Relaxed structures: P6/mmm ZrB2(0001) on P6/mmm HfB2(0001)

1 cell of ZrB2(0001) on 1 of HfB2(0001), with [2-1-10] along [11-20]; the film is strained by −1.0% and −1.0% in the plane and +0.8% along its normal. The learned potential PET-MAD placed the film on the substrate, for up to three pairs of terminations. DFT then relaxed up to 6 Å on each side of the interface, with the rest of the substrate held and the rest of the film rigid, and the same atoms of each slab alone.

The interface (16 B, 4 Hf and 4 Zr atoms), relaxed in r2SCAN+rVV10:
24
Lattice="3.1328 0 0 -1.5664 2.7131 0 0 0 40.32" pbc="T T F"
B 1.568 0.901 7.104
B 0.004 1.806 7.105
Hf 1.566 2.711 8.708
B 1.567 0.902 10.456
B 0 1.806 10.456
Hf 0 0 12.177
B 1.566 0.904 13.915
B 0 1.809 13.915
Hf 0 0.001 15.637
B 1.566 0.906 17.371
B 0.002 1.81 17.371
Hf 0.001 0.002 19.107
B 1.567 0.907 20.834
B 0.002 1.811 20.834
Zr 0.001 0.003 22.618
B 1.566 0.908 24.396
B 0.003 1.811 24.396
Zr 0.002 0.003 26.178
B 1.568 0.908 27.967
B 0.002 1.812 27.967
Zr 0 0.002 29.734
B 1.566 0.906 31.546
B -0.001 1.809 31.546
Zr -0.001 0.004 33.263

The strained slab of P6/mmm ZrB2(0001) alone (8 B and 4 Zr atoms), relaxed in r2SCAN+rVV10:
12
Lattice="3.1328 0 0 -1.5664 2.7131 0 0 0 25.6" pbc="T T F"
B 1.566 0.913 6.614
B 0.008 1.814 6.614
Zr 0.004 0.007 8.277
B 1.568 0.913 10.089
B 0.006 1.815 10.089
Zr 0.004 0.008 11.873
B 1.57 0.913 13.662
B 0.004 1.817 13.662
Zr 0.002 0.007 15.429
B 1.569 0.911 17.241
B 0.002 1.814 17.241
Zr 0.001 0.009 18.958

The interface (16 B, 4 Hf and 4 Zr atoms), relaxed in r2SCAN+rVV10:
24
Lattice="3.1328 0 0 -1.5664 2.7131 0 0 0 40.32" pbc="T T F"
Hf 3.131 0.001 7.072
B 1.564 0.903 8.788
B -0.002 1.807 8.787
Hf 3.131 0 10.494
B 1.566 0.904 12.228
B 0 1.809 12.228
Hf 0 0 13.966
B 1.566 0.905 15.692
B 0.001 1.809 15.692
Hf 0.001 0.001 17.418
B 1.567 0.906 19.149
B 0.002 1.81 19.149
Zr 0.001 0.002 20.94
B 1.567 0.907 22.718
B 0.003 1.81 22.718
Zr 0.002 0.002 24.498
B 1.568 0.907 26.275
B 0.002 1.811 26.275
Zr 0.002 0.002 28.064
B 1.568 0.906 29.84
B 0.002 1.81 29.839
Zr 0.001 0.001 31.635
B 1.567 0.904 33.293
B 0.004 1.809 33.292

The strained slab of P6/mmm ZrB2(0001) alone (8 B and 4 Zr atoms), relaxed in r2SCAN+rVV10:
12
Lattice="3.1328 0 0 -1.5664 2.7131 0 0 0 25.6" pbc="T T F"
Zr 0.005 0.006 6.663
B 1.569 0.912 8.371
B 0.007 1.813 8.371
Zr 0.005 0.006 10.157
B 1.571 0.911 11.939
B 0.005 1.815 11.939
Zr 0.005 0.007 13.727
B 1.571 0.91 15.503
B 0.005 1.814 15.503
Zr 0.004 0.005 17.299
B 1.571 0.908 18.956
B 0.007 1.813 18.956
